Relaxed structures from a DFT study of the hcp Ru(0001) / 4 atomic planes of rock-salt TiN(001) / hcp Ru(0001) junction

They can include metastable forms and reference structures, such as a clean host or a free molecule. Learned potentials proposed many of the starting structures, and made any amorphous part.

The stack (N44Ru156Ti44), relaxed in r2SCAN under constraints:
244
Lattice="9.6549 0 0 2.9465 10.3986 0 0 0 41" pbc="T T F"
Ru 4.085 0.215 6.5
Ru 6.683 0.865 6.5
Ru 9.281 1.515 6.5
Ru 2.224 2.165 6.5
Ru 4.822 2.815 6.5
Ru 7.42 3.464 6.5
Ru 10.018 4.114 6.5
Ru 2.961 4.764 6.5
Ru 5.558 5.414 6.5
Ru 8.156 6.064 6.5
Ru 10.754 6.714 6.5
Ru 3.697 7.364 6.5
Ru 6.295 8.014 6.5
Ru 8.893 8.664 6.5
Ru 11.491 9.314 6.5
Ru 4.434 9.964 6.5
Ru 9.654 0.002 8.636
Ru 2.597 0.652 8.636
Ru 5.195 1.302 8.636
Ru 7.793 1.952 8.636
Ru 10.391 2.601 8.636
Ru 3.334 3.251 8.636
Ru 5.931 3.901 8.636
Ru 8.529 4.551 8.636
Ru 11.127 5.201 8.636
Ru 4.07 5.851 8.636
Ru 6.668 6.501 8.636
Ru 9.266 7.151 8.636
Ru 11.864 7.801 8.636
Ru 4.807 8.451 8.636
Ru 7.405 9.101 8.636
Ru 10.002 9.75 8.636
Ru 10.001 4.076 10.713
Ru 2.973 4.733 10.68
Ru 5.557 5.408 10.724
Ru 8.145 6.083 10.724
Ru 10.753 6.751 10.709
Ru 4.075 0.221 10.804
Ru 6.68 0.882 10.804
Ru 9.262 1.529 10.805
Ru 2.212 2.164 10.774
Ru 4.819 2.812 10.776
Ru 7.408 3.449 10.751
Ru 3.698 7.375 10.758
Ru 6.3 8.019 10.785
Ru 8.896 8.666 10.752
Ru 11.492 9.301 10.808
Ru 4.432 9.955 10.789
Ru 11.105 5.206 12.657
Ru 8.596 4.615 12.801
Ru 4.043 5.851 12.785
Ru 2.577 0.607 12.921
Ru 5.153 1.297 12.938
Ru 3.379 3.267 12.916
Ru 6.008 3.979 12.893
Ru 6.587 6.495 12.895
Ru 9.238 7.145 12.95
Ru 7.414 9.072 12.937
Ru 9.996 9.702 12.925
Ru 2.939 10.363 12.935
Ru 7.772 1.971 13.014
Ru 10.386 2.626 12.977
Ru 11.852 7.851 13.002
Ru 4.823 8.443 13.063
Ru 2.664 4.836 14.822
Ru 9.989 5.549 14.864
Ru 2.378 2.174 15.043
Ru 6.399 0.593 15.065
Ru 9.188 1.417 15.068
Ru 5.067 3.185 15.061
Ru 7.823 3.982 15.054
Ru 4.784 6.38 15.068
Ru 7.564 7.167 15.094
Ru 10.222 8.211 15.092
Ru 3.411 8.98 15.113
Ru 6.23 9.827 15.097
Ti 10.165 3.289 16.809
Ti 2.449 7.096 16.829
N 1.483 5.191 16.87
Ti 6.302 5.189 16.913
Ti 1.451 0.459 17.006
Ti 4.361 1.368 16.958
Ti 7.241 2.321 16.986
Ti 5.378 8.067 16.979
Ti 8.26 9.018 16.962
Ti 11.165 9.939 17.009
N 6.281 0.466 17.094
N 9.189 1.416 17.093
N 2.408 2.337 17.082
N 5.317 3.287 17.09
Ti 3.441 4.187 17.059
N 8.2 4.228 17.069
N 4.409 6.149 17.077
Ti 9.166 6.185 17.061
N 7.291 7.093 17.103
N 10.201 8.048 17.109
N 3.433 8.974 17.118
N 6.339 9.923 17.114
N 1.457 0.466 19.125
N 4.353 1.409 19.112
Ti 9.187 1.438 19.149
Ti 2.414 2.35 19.144
N 7.258 2.353 19.117
Ti 5.354 3.296 19.138
N 10.163 3.309 19.077
N 3.402 4.244 19.121
Ti 8.24 4.227 19.103
Ti 1.472 5.183 19.088
N 6.303 5.188 19.102
Ti 4.366 6.143 19.1
N 9.207 6.131 19.117
N 2.451 7.072 19.063
Ti 7.268 7.081 19.125
N 5.361 8.034 19.114
Ti 10.218 8.035 19.129
Ti 3.433 8.959 19.131
N 8.262 8.98 19.112
Ti 6.33 9.928 19.146
N 11.163 9.927 19.12
Ti 6.273 0.472 19.158
Ti 7.275 2.355 21.248
Ti 3.382 4.247 21.22
N 8.224 4.245 21.229
Ti 6.284 5.197 21.24
N 11.123 5.193 21.205
N 4.377 6.139 21.21
Ti 9.194 6.139 21.206
Ti 2.453 7.081 21.219
N 7.28 7.081 21.225
Ti 5.371 8.022 21.228
N 10.191 8.025 21.226
N 3.438 8.97 21.237
Ti 8.278 8.968 21.234
N 6.338 9.919 21.244
Ti 11.169 9.915 21.236
Ti 1.448 0.483 21.258
N 6.295 0.471 21.257
Ti 4.356 1.414 21.253
N 9.194 1.417 21.27
N 2.423 2.354 21.266
N 5.323 3.296 21.253
Ti 10.168 3.297 21.266
Ti 6.224 0.427 23.347
N 3.364 4.286 23.332
Ti 8.257 4.281 23.327
N 6.238 5.217 23.317
Ti 11.105 5.236 23.301
Ti 4.331 6.14 23.287
N 9.147 6.144 23.319
N 2.453 7.079 23.316
Ti 7.291 7.096 23.313
N 5.413 8.021 23.333
Ti 10.226 8.024 23.314
Ti 3.454 8.938 23.33
N 8.324 8.944 23.321
Ti 6.299 9.889 23.331
N 11.199 9.877 23.347
N 1.474 0.413 23.368
N 4.365 1.373 23.375
Ti 9.131 1.362 23.392
Ti 2.496 2.393 23.407
N 7.264 2.383 23.374
Ti 5.401 3.331 23.363
N 10.147 3.356 23.363
Ru 3.076 4.762 25.441
Ru 5.715 5.426 25.424
Ru 8.829 8.769 25.444
Ru 10.112 4.066 25.473
Ru 8.342 6.071 25.473
Ru 6.22 8.085 25.474
Ru 11.487 9.443 25.457
Ru 4.485 10.157 25.495
Ru 4.173 0.421 25.597
Ru 7.496 3.437 25.643
Ru 10.88 6.715 25.596
Ru 3.729 7.355 25.591
Ru 6.766 0.985 25.759
Ru 9.358 1.588 25.842
Ru 4.886 2.852 25.79
Ru 2.28 2.214 25.852
Ru 5.249 6.996 27.636
Ru 7.822 7.643 27.607
Ru 4.536 4.428 27.718
Ru 7.146 5.061 27.653
Ru 9.737 5.698 27.661
Ru 2.668 6.339 27.688
Ru 10.419 8.296 27.661
Ru 3.383 8.944 27.685
Ru 5.991 9.596 27.671
Ru 8.583 10.224 27.704
Ru 8.235 0.466 27.79
Ru 1.176 1.115 27.842
Ru 3.769 1.788 27.845
Ru 6.366 2.458 27.826
Ru 8.969 3.13 27.789
Ru 1.916 3.781 27.766
Ru 5.639 5.498 29.845
Ru 8.225 6.141 29.845
Ru 6.364 8.075 29.841
Ru 8.954 8.714 29.846
Ru 4.153 0.256 29.873
Ru 6.742 0.917 29.884
Ru 9.336 1.585 29.893
Ru 2.281 2.244 29.9
Ru 4.883 2.901 29.897
Ru 7.486 3.554 29.881
Ru 10.085 4.201 29.869
Ru 3.037 4.847 29.859
Ru 10.818 6.785 29.853
Ru 3.768 7.429 29.851
Ru 11.556 9.355 29.855
Ru 4.506 9.999 29.866
Ru 8.236 0.496 31.995
Ru 1.179 1.146 31.995
Ru 3.776 1.796 31.995
Ru 6.374 2.446 31.995
Ru 8.972 3.096 31.995
Ru 1.915 3.745 31.995
Ru 4.513 4.395 31.995
Ru 7.111 5.045 31.995
Ru 9.709 5.695 31.995
Ru 2.652 6.345 31.995
Ru 5.25 6.995 31.995
Ru 7.848 7.645 31.995
Ru 10.445 8.295 31.995
Ru 3.388 8.945 31.995
Ru 5.986 9.595 31.995
Ru 8.584 10.245 31.995
Ru 4.149 0.283 34.131
Ru 6.747 0.933 34.131
Ru 9.345 1.583 34.131
Ru 2.288 2.233 34.131
Ru 4.886 2.882 34.131
Ru 7.484 3.532 34.131
Ru 10.082 4.182 34.131
Ru 3.025 4.832 34.131
Ru 5.623 5.482 34.131
Ru 8.22 6.132 34.131
Ru 10.818 6.782 34.131
Ru 3.761 7.432 34.131
Ru 6.359 8.082 34.131
Ru 8.957 8.732 34.131
Ru 11.555 9.382 34.131
Ru 4.498 10.031 34.131

The stack (N44Ru154Ti44), relaxed in r2SCAN under constraints:
242
Lattice="9.6549 0 0 2.9465 10.3986 0 0 0 41" pbc="T T F"
Ru 4.085 0.215 6.5
Ru 6.683 0.865 6.5
Ru 9.281 1.515 6.5
Ru 2.224 2.165 6.5
Ru 4.822 2.815 6.5
Ru 7.42 3.464 6.5
Ru 10.018 4.114 6.5
Ru 2.961 4.764 6.5
Ru 5.558 5.414 6.5
Ru 8.156 6.064 6.5
Ru 10.754 6.714 6.5
Ru 3.697 7.364 6.5
Ru 6.295 8.014 6.5
Ru 8.893 8.664 6.5
Ru 11.491 9.314 6.5
Ru 4.434 9.964 6.5
Ru 9.654 0.002 8.636
Ru 2.597 0.652 8.636
Ru 5.195 1.302 8.636
Ru 7.793 1.952 8.636
Ru 10.391 2.601 8.636
Ru 3.334 3.251 8.636
Ru 5.931 3.901 8.636
Ru 8.529 4.551 8.636
Ru 11.127 5.201 8.636
Ru 4.07 5.851 8.636
Ru 6.668 6.501 8.636
Ru 9.266 7.151 8.636
Ru 11.864 7.801 8.636
Ru 4.807 8.451 8.636
Ru 7.405 9.101 8.636
Ru 10.002 9.75 8.636
Ru 4.82 2.794 10.737
Ru 7.433 3.454 10.731
Ru 10.026 4.106 10.748
Ru 2.959 4.771 10.746
Ru 5.556 5.434 10.747
Ru 4.071 0.206 10.774
Ru 6.67 0.851 10.775
Ru 9.283 1.507 10.769
Ru 2.211 2.148 10.766
Ru 8.157 6.08 10.762
Ru 10.751 6.729 10.769
Ru 3.698 7.386 10.779
Ru 6.302 8.023 10.781
Ru 8.887 8.662 10.784
Ru 11.485 9.313 10.773
Ru 4.433 9.958 10.781
Ru 3.338 3.228 12.819
Ru 5.94 3.904 12.776
Ru 8.588 4.562 12.815
Ru 11.079 5.194 12.839
Ru 9.632 0.005 12.937
Ru 5.16 1.281 12.932
Ru 7.786 1.926 12.878
Ru 10.376 2.643 12.883
Ru 4.063 5.886 12.865
Ru 6.664 6.501 12.936
Ru 2.219 7.804 12.944
Ru 9.993 9.756 12.944
Ru 2.56 0.648 12.967
Ru 9.268 7.133 12.963
Ru 4.845 8.453 12.976
Ru 7.418 9.109 13
Ru 7.433 3.499 14.781
Ru 2.928 4.742 14.797
Ru 4.856 2.885 14.895
Ru 5.488 5.32 14.913
Ru 11.474 9.423 15.008
Ru 9.218 1.62 15.118
Ru 2.191 2.31 15.052
Ru 8.179 5.902 15.057
Ru 10.78 6.575 15.11
Ru 3.802 7.328 15.146
Ru 9.005 8.687 15.086
Ru 4.329 10.042 15.07
Ru 3.94 0.309 15.153
Ru 6.588 0.938 15.18
Ru 6.463 7.965 15.151
N 2.267 3.139 17.135
Ti 10.021 4.112 17.064
N 8.091 5.113 17.144
Ti 4.156 2.198 17.238
N 9.065 2.205 17.184
Ti 7.022 3.134 17.196
N 5.175 4.127 17.181
Ti 3.346 5.122 17.203
N 10.955 6.049 17.181
Ti 6.212 6.051 17.228
N 4.187 7 17.241
Ti 9.067 6.995 17.24
Ti 2.267 7.927 17.239
N 9.993 8.854 17.206
N 3.315 9.797 17.221
N 3.295 0.327 17.259
Ti 8.101 0.325 17.281
Ti 1.309 1.246 17.252
N 6.182 1.253 17.255
N 7.073 7.92 17.257
Ti 5.181 8.837 17.26
Ti 8.115 9.784 17.28
N 10.008 4.121 19.208
Ti 3.251 0.333 19.339
N 8.07 0.342 19.343
N 1.313 1.289 19.331
Ti 6.146 1.279 19.325
N 4.21 2.235 19.32
Ti 9.034 2.241 19.277
Ti 2.264 3.184 19.265
N 7.118 3.183 19.295
Ti 5.188 4.12 19.315
N 3.247 5.063 19.284
Ti 8.104 5.055 19.256
N 6.157 6.01 19.315
Ti 10.983 6.004 19.268
Ti 4.214 6.973 19.323
N 9.052 6.957 19.317
N 2.298 7.907 19.322
Ti 7.11 7.912 19.344
Ti 10.029 8.853 19.338
Ti 3.295 9.791 19.338
N 5.206 8.853 19.351
N 8.109 9.795 19.353
Ti 8.067 0.355 21.44
Ti 1.305 1.282 21.445
Ti 4.194 2.22 21.43
N 9.034 2.238 21.434
N 2.27 3.173 21.412
Ti 7.094 3.184 21.415
N 5.18 4.119 21.439
Ti 9.996 4.116 21.392
Ti 3.262 5.057 21.389
N 8.083 5.065 21.414
Ti 6.178 6.011 21.423
N 10.982 6.011 21.39
N 4.235 6.956 21.435
Ti 9.058 6.952 21.414
Ti 2.309 7.907 21.423
N 3.234 0.34 21.481
N 6.133 1.294 21.458
N 7.135 7.905 21.463
Ti 5.213 8.852 21.467
N 10.038 8.853 21.456
N 3.286 9.796 21.471
Ti 8.111 9.805 21.458
N 8.069 0.355 23.444
N 9.993 4.122 23.397
N 3.247 5.056 23.398
N 6.166 5.997 23.449
N 9.073 6.965 23.434
N 2.322 7.906 23.443
N 1.301 1.286 23.46
N 4.187 2.232 23.455
N 7.102 3.184 23.463
Ti 10.981 6.019 23.517
N 5.227 8.839 23.5
N 8.108 9.799 23.471
Ti 6.122 1.306 23.647
Ti 9.005 2.251 23.613
Ti 2.241 3.183 23.555
Ti 5.144 4.131 23.556
Ti 8.078 5.051 23.592
Ti 4.242 6.918 23.573
Ti 7.168 7.919 23.597
Ti 10.075 8.865 23.588
Ti 3.297 9.801 23.63
Ti 3.234 0.341 23.682
Ru 8.154 0.379 25.444
Ru 10.031 4.303 25.408
Ru 3.067 5.103 25.399
Ru 9.21 6.856 25.442
Ru 2.412 7.677 25.44
Ru 1.236 1.372 25.468
Ru 3.997 2.321 25.459
Ru 6.784 3.205 25.478
Ru 6.426 5.97 25.465
Ru 5.246 8.45 25.491
Ru 8.377 9.794 25.458
Ru 11.031 6.048 27.331
Ru 4.01 6.734 27.418
Ru 8.417 5.392 27.466
Ru 6.946 0.161 27.624
Ru 9.551 0.841 27.607
Ru 2.585 1.521 27.608
Ru 5.192 2.168 27.616
Ru 7.801 2.813 27.642
Ru 10.341 3.428 27.641
Ru 3.272 4.101 27.613
Ru 5.817 4.737 27.592
Ru 6.607 7.433 27.578
Ru 9.172 8.123 27.599
Ru 11.767 8.772 27.613
Ru 4.706 9.432 27.65
Ru 7.276 9.947 27.656
Ru 5.48 0.66 29.748
Ru 6.25 3.257 29.724
Ru 8.845 3.928 29.71
Ru 1.775 4.578 29.693
Ru 4.358 5.227 29.683
Ru 6.967 5.859 29.676
Ru 9.568 6.498 29.675
Ru 2.506 7.147 29.654
Ru 5.093 7.801 29.68
Ru 7.701 8.452 29.724
Ru 10.298 9.105 29.745
Ru 3.227 9.766 29.748
Ru 2.878 0.021 29.766
Ru 8.085 1.306 29.76
Ru 1.048 1.95 29.769
Ru 3.653 2.602 29.758
Ru 6.98 0.222 31.843
Ru 9.578 0.872 31.843
Ru 2.521 1.522 31.843
Ru 5.119 2.172 31.843
Ru 7.717 2.822 31.843
Ru 10.314 3.472 31.843
Ru 3.257 4.122 31.843
Ru 5.855 4.772 31.843
Ru 8.453 5.422 31.843
Ru 11.051 6.072 31.843
Ru 3.994 6.721 31.843
Ru 6.592 7.371 31.843
Ru 9.19 8.021 31.843
Ru 11.788 8.671 31.843
Ru 4.731 9.321 31.843
Ru 7.329 9.971 31.843
Ru 2.894 0.009 33.979
Ru 5.492 0.659 33.979
Ru 8.089 1.309 33.979
Ru 1.032 1.959 33.979
Ru 3.63 2.609 33.979
Ru 6.228 3.259 33.979
Ru 8.826 3.909 33.979
Ru 1.769 4.559 33.979
Ru 4.367 5.209 33.979
Ru 6.965 5.858 33.979
Ru 9.563 6.508 33.979
Ru 2.506 7.158 33.979
Ru 5.104 7.808 33.979
Ru 7.701 8.458 33.979
Ru 10.299 9.108 33.979
Ru 3.242 9.758 33.979

The stack (N44Ru160Ti44), relaxed in r2SCAN under constraints:
248
Lattice="9.6549 0 0 2.9465 10.3986 0 0 0 41" pbc="T T F"
Ru 4.085 0.215 6.5
Ru 6.683 0.865 6.5
Ru 9.281 1.515 6.5
Ru 2.224 2.165 6.5
Ru 4.822 2.815 6.5
Ru 7.42 3.464 6.5
Ru 10.018 4.114 6.5
Ru 2.961 4.764 6.5
Ru 5.558 5.414 6.5
Ru 8.156 6.064 6.5
Ru 10.754 6.714 6.5
Ru 3.697 7.364 6.5
Ru 6.295 8.014 6.5
Ru 8.893 8.664 6.5
Ru 11.491 9.314 6.5
Ru 4.434 9.964 6.5
Ru 9.654 0.002 8.636
Ru 2.597 0.652 8.636
Ru 5.195 1.302 8.636
Ru 7.793 1.952 8.636
Ru 10.391 2.601 8.636
Ru 3.334 3.251 8.636
Ru 5.931 3.901 8.636
Ru 8.529 4.551 8.636
Ru 11.127 5.201 8.636
Ru 4.07 5.851 8.636
Ru 6.668 6.501 8.636
Ru 9.266 7.151 8.636
Ru 11.864 7.801 8.636
Ru 4.807 8.451 8.636
Ru 7.405 9.101 8.636
Ru 10.002 9.75 8.636
Ru 6.686 0.846 10.735
Ru 9.288 1.503 10.732
Ru 2.233 2.162 10.739
Ru 4.828 2.829 10.747
Ru 4.084 0.193 10.751
Ru 7.416 3.491 10.76
Ru 10.009 4.146 10.766
Ru 2.959 4.79 10.777
Ru 5.562 5.43 10.786
Ru 8.152 6.07 10.79
Ru 10.748 6.715 10.779
Ru 3.697 7.359 10.776
Ru 6.291 8.003 10.785
Ru 8.876 8.647 10.785
Ru 11.478 9.299 10.771
Ru 4.43 9.946 10.761
Ru 2.6 0.616 12.839
Ru 5.203 1.288 12.804
Ru 7.8 1.959 12.788
Ru 10.394 2.634 12.79
Ru 3.337 3.282 12.84
Ru 5.933 3.92 12.931
Ru 1.478 5.201 12.949
Ru 11.847 7.808 12.931
Ru 9.981 9.714 12.913
Ru 2.944 10.362 12.861
Ru 8.525 4.549 12.965
Ru 4.096 5.848 12.97
Ru 6.694 6.5 13.024
Ru 9.268 7.148 12.993
Ru 4.779 8.449 12.962
Ru 7.37 9.084 12.979
Ru 6.684 0.889 14.841
Ru 9.294 1.531 14.779
Ru 2.213 2.158 14.788
Ru 4.806 2.759 14.876
Ru 4.071 0.305 14.988
Ru 7.397 3.325 15.047
Ru 10.792 6.785 15.034
Ru 3.641 7.429 15.02
Ru 10.029 3.991 15.15
Ru 3.025 4.708 15.191
Ru 5.685 5.381 15.193
Ru 8.293 6.064 15.16
Ru 6.174 8.072 15.15
Ru 8.799 8.717 15.201
Ru 11.435 9.375 15.21
Ru 4.403 10.074 15.165
Ti 9.047 1.359 17.194
Ti 2.418 2.401 17.22
N 1.407 0.391 17.268
Ti 6.145 0.418 17.254
N 4.289 1.372 17.256
N 7.187 2.391 17.262
Ti 5.333 3.337 17.272
N 10.081 3.347 17.273
N 3.301 4.28 17.3
Ti 8.203 4.276 17.306
N 6.18 5.212 17.329
Ti 11.047 5.227 17.306
Ti 4.276 6.137 17.314
N 9.088 6.133 17.324
Ti 7.214 7.057 17.327
N 5.354 8.004 17.328
Ti 10.163 7.993 17.343
Ti 3.397 8.901 17.33
N 8.26 8.931 17.325
Ti 6.245 9.865 17.304
N 11.136 9.861 17.303
N 2.389 7.066 17.353
N 9.126 1.401 19.349
Ti 1.374 0.462 19.365
N 6.226 0.457 19.367
Ti 4.281 1.404 19.382
N 2.364 2.341 19.351
Ti 7.21 2.344 19.385
N 5.263 3.289 19.374
Ti 10.114 3.28 19.376
Ti 3.332 4.241 19.404
N 8.165 4.238 19.401
Ti 6.212 5.19 19.428
N 11.061 5.183 19.418
N 4.312 6.127 19.42
Ti 9.119 6.13 19.445
Ti 2.392 7.062 19.449
N 7.221 7.069 19.422
Ti 5.323 8.003 19.444
N 10.124 8.011 19.429
N 3.373 8.955 19.419
Ti 8.225 8.953 19.419
N 6.271 9.905 19.396
Ti 11.102 9.904 19.397
N 1.387 0.456 21.498
Ti 6.189 0.462 21.478
N 4.294 1.398 21.497
Ti 9.113 1.397 21.476
Ti 2.389 2.332 21.472
N 7.201 2.34 21.494
Ti 5.303 3.278 21.487
N 10.106 3.284 21.496
N 3.348 4.231 21.513
Ti 8.193 4.231 21.511
N 6.249 5.182 21.54
Ti 11.06 5.185 21.55
Ti 4.296 6.13 21.54
Ti 7.22 7.07 21.534
Ti 10.138 8.007 21.544
Ti 3.369 8.964 21.527
N 8.187 8.963 21.528
Ti 6.241 9.915 21.504
N 11.086 9.912 21.511
N 9.149 6.128 21.565
N 2.388 7.068 21.573
N 5.286 8.013 21.557
Ti 1.35 0.476 23.61
N 6.159 0.466 23.59
Ti 4.28 1.39 23.597
N 9.102 1.4 23.58
N 2.423 2.336 23.595
Ti 7.228 2.331 23.575
Ti 10.133 3.237 23.588
N 5.337 3.264 23.59
Ti 3.337 4.186 23.602
N 8.218 4.192 23.609
Ti 6.18 5.14 23.647
N 11.091 5.125 23.639
N 3.329 9.008 23.629
Ti 8.234 9 23.621
N 6.205 9.943 23.599
Ti 11.078 9.956 23.613
N 4.316 6.079 23.663
Ti 9.066 6.081 23.709
Ti 2.422 7.113 23.715
N 7.211 7.1 23.658
Ti 5.362 8.063 23.664
N 10.107 8.076 23.655
Ru 5.437 0.454 25.745
Ru 5.927 3.12 25.73
Ru 8.563 3.779 25.71
Ru 1.535 4.471 25.731
Ru 3.095 9.499 25.736
Ru 5.757 10.18 25.725
Ru 3.315 2.478 25.787
Ru 10.102 8.781 25.785
Ru 7.952 1.179 25.86
Ru 0.794 1.837 25.909
Ru 4.152 5.128 25.875
Ru 7.482 8.149 25.927
Ru 6.763 5.713 26.046
Ru 9.373 6.335 26.134
Ru 2.298 6.968 26.141
Ru 4.889 7.587 26.075
Ru 3.832 0.908 27.903
Ru 6.41 1.553 27.91
Ru 4.506 3.494 27.931
Ru 1.227 0.254 27.962
Ru 8.987 2.212 27.98
Ru 1.917 2.857 27.966
Ru 7.11 4.126 27.983
Ru 9.732 4.767 28.049
Ru 6.017 8.73 28.013
Ru 8.609 9.358 27.959
Ru 11.211 10.004 27.97
Ru 2.683 5.417 28.072
Ru 5.283 6.087 28.104
Ru 7.883 6.757 28.132
Ru 10.475 7.434 28.134
Ru 3.418 8.088 28.098
Ru 5.289 0.479 30.129
Ru 7.883 1.123 30.137
Ru 0.832 1.767 30.144
Ru 3.429 2.411 30.134
Ru 6.014 3.055 30.133
Ru 8.611 3.705 30.143
Ru 3.039 9.597 30.146
Ru 5.644 10.238 30.135
Ru 1.565 4.352 30.156
Ru 4.165 4.998 30.164
Ru 6.766 5.649 30.18
Ru 9.37 6.305 30.188
Ru 2.315 6.962 30.182
Ru 4.911 7.629 30.175
Ru 7.5 8.293 30.163
Ru 10.092 8.95 30.156
Ru 1.206 0.257 32.283
Ru 3.803 0.907 32.283
Ru 6.401 1.557 32.283
Ru 8.999 2.206 32.283
Ru 1.942 2.856 32.283
Ru 4.54 3.506 32.283
Ru 7.138 4.156 32.283
Ru 9.736 4.806 32.283
Ru 2.679 5.456 32.283
Ru 5.277 6.106 32.283
Ru 7.875 6.756 32.283
Ru 10.472 7.406 32.283
Ru 3.415 8.056 32.283
Ru 6.013 8.706 32.283
Ru 8.611 9.355 32.283
Ru 11.209 10.005 32.283
Ru 5.292 0.47 34.419
Ru 7.89 1.12 34.419
Ru 0.833 1.77 34.419
Ru 3.431 2.42 34.419
Ru 6.028 3.07 34.419
Ru 8.626 3.719 34.419
Ru 1.569 4.369 34.419
Ru 4.167 5.019 34.419
Ru 6.765 5.669 34.419
Ru 9.363 6.319 34.419
Ru 2.306 6.969 34.419
Ru 4.904 7.619 34.419
Ru 7.502 8.269 34.419
Ru 10.1 8.919 34.419
Ru 3.042 9.569 34.419
Ru 5.64 10.219 34.419

One of the parted halves (N44Ru80Ti44), relaxed in r2SCAN with the first 32 atoms held:
168
Lattice="9.6549 0 0 2.9465 10.3986 0 0 0 41" pbc="T T F"
Ru 4.085 0.215 6.5
Ru 6.683 0.865 6.5
Ru 9.281 1.515 6.5
Ru 2.224 2.165 6.5
Ru 4.822 2.815 6.5
Ru 7.42 3.464 6.5
Ru 10.018 4.114 6.5
Ru 2.961 4.764 6.5
Ru 5.558 5.414 6.5
Ru 8.156 6.064 6.5
Ru 10.754 6.714 6.5
Ru 3.697 7.364 6.5
Ru 6.295 8.014 6.5
Ru 8.893 8.664 6.5
Ru 11.491 9.314 6.5
Ru 4.434 9.964 6.5
Ru 9.654 0.002 8.636
Ru 2.597 0.652 8.636
Ru 5.195 1.302 8.636
Ru 7.793 1.952 8.636
Ru 10.391 2.601 8.636
Ru 3.334 3.251 8.636
Ru 5.931 3.901 8.636
Ru 8.529 4.551 8.636
Ru 11.127 5.201 8.636
Ru 4.07 5.851 8.636
Ru 6.668 6.501 8.636
Ru 9.266 7.151 8.636
Ru 11.864 7.801 8.636
Ru 4.807 8.451 8.636
Ru 7.405 9.101 8.636
Ru 10.002 9.75 8.636
Ru 4.085 0.193 10.746
Ru 6.689 0.847 10.735
Ru 9.29 1.505 10.735
Ru 2.234 2.165 10.741
Ru 4.828 2.832 10.749
Ru 7.416 3.491 10.764
Ru 10.008 4.144 10.768
Ru 2.961 4.788 10.78
Ru 5.564 5.427 10.787
Ru 8.15 6.067 10.792
Ru 10.749 6.712 10.775
Ru 3.699 7.356 10.774
Ru 6.29 8.001 10.784
Ru 8.874 8.647 10.784
Ru 11.48 9.301 10.766
Ru 4.431 9.947 10.756
Ru 2.602 0.617 12.829
Ru 5.204 1.29 12.794
Ru 7.802 1.963 12.791
Ru 10.397 2.637 12.798
Ru 3.343 3.282 12.849
Ru 5.935 3.915 12.945
Ru 11.848 7.81 12.915
Ru 9.986 9.709 12.9
Ru 2.947 10.36 12.856
Ru 8.525 4.549 12.975
Ru 1.483 5.2 12.952
Ru 4.1 5.846 12.976
Ru 6.694 6.498 13.031
Ru 9.265 7.148 12.976
Ru 4.781 8.449 12.955
Ru 7.372 9.079 12.974
Ru 6.684 0.877 14.825
Ru 9.3 1.526 14.779
Ru 2.225 2.153 14.796
Ru 4.812 2.747 14.9
Ru 4.073 0.287 14.954
Ru 10.783 6.789 15.009
Ru 3.642 7.432 15.011
Ru 7.403 3.315 15.089
Ru 10.042 4 15.166
Ru 3.034 4.725 15.199
Ru 5.693 5.385 15.205
Ru 8.292 6.077 15.165
Ru 6.176 8.07 15.17
Ru 8.808 8.72 15.213
Ru 11.447 9.371 15.211
Ru 4.407 10.077 15.156
Ti 6.172 0.471 17.222
Ti 9.078 1.428 17.179
Ti 2.436 2.468 17.205
N 1.433 0.447 17.279
N 4.316 1.444 17.299
N 7.215 2.453 17.29
Ti 5.348 3.393 17.265
N 10.106 3.397 17.298
N 3.324 4.336 17.32
Ti 8.223 4.332 17.298
N 6.202 5.265 17.347
Ti 11.073 5.289 17.288
Ti 4.303 6.194 17.296
N 9.114 6.184 17.349
Ti 7.252 7.117 17.322
Ti 10.2 8.043 17.326
N 5.391 8.059 17.348
Ti 3.419 8.953 17.315
N 8.292 8.987 17.337
Ti 6.272 9.928 17.286
N 11.163 9.917 17.313
N 2.426 7.12 17.418
Ti 1.413 0.52 19.398
N 6.255 0.516 19.367
Ti 4.316 1.46 19.417
N 9.153 1.455 19.357
N 2.391 2.399 19.357
Ti 7.23 2.396 19.421
N 5.29 3.347 19.377
Ti 10.125 3.337 19.416
Ti 3.349 4.295 19.441
N 8.19 4.292 19.394
N 11.088 5.236 19.402
N 4.343 6.184 19.41
N 7.25 7.128 19.415
N 10.154 8.072 19.415
N 3.406 9.018 19.406
Ti 8.252 9.023 19.446
N 6.301 9.967 19.385
Ti 11.136 9.97 19.428
Ti 6.243 5.237 19.456
Ti 9.156 6.177 19.469
Ti 2.425 7.124 19.477
Ti 5.345 8.074 19.463
N 1.422 0.514 21.512
Ti 6.249 0.515 21.508
N 4.323 1.458 21.52
Ti 9.15 1.458 21.507
Ti 2.395 2.396 21.504
N 7.224 2.399 21.518
Ti 5.299 3.343 21.508
N 10.125 3.342 21.517
N 3.37 4.288 21.528
Ti 8.198 4.291 21.516
N 6.272 5.236 21.537
Ti 11.095 5.235 21.527
Ti 4.342 6.181 21.532
N 9.173 6.183 21.548
Ti 7.246 7.13 21.53
N 5.321 8.074 21.545
Ti 10.151 8.076 21.53
Ti 3.401 9.021 21.526
N 8.223 9.022 21.533
Ti 6.299 9.966 21.514
N 11.124 9.968 21.524
N 2.419 7.128 21.56
Ti 1.423 0.516 23.501
Ti 4.323 1.457 23.501
Ti 7.224 2.399 23.5
Ti 10.124 3.339 23.502
Ti 3.367 4.285 23.508
Ti 6.267 5.232 23.515
Ti 9.17 6.178 23.521
Ti 2.42 7.129 23.531
Ti 5.324 8.08 23.521
Ti 8.227 9.025 23.513
Ti 11.128 9.972 23.507
N 6.253 0.514 23.669
N 9.153 1.457 23.668
N 2.394 2.4 23.666
N 5.294 3.345 23.667
N 8.195 4.289 23.671
N 11.097 5.234 23.68
N 4.345 6.182 23.685
N 7.249 7.129 23.683
N 10.151 8.075 23.683
N 3.397 9.022 23.679
N 6.297 9.968 23.67
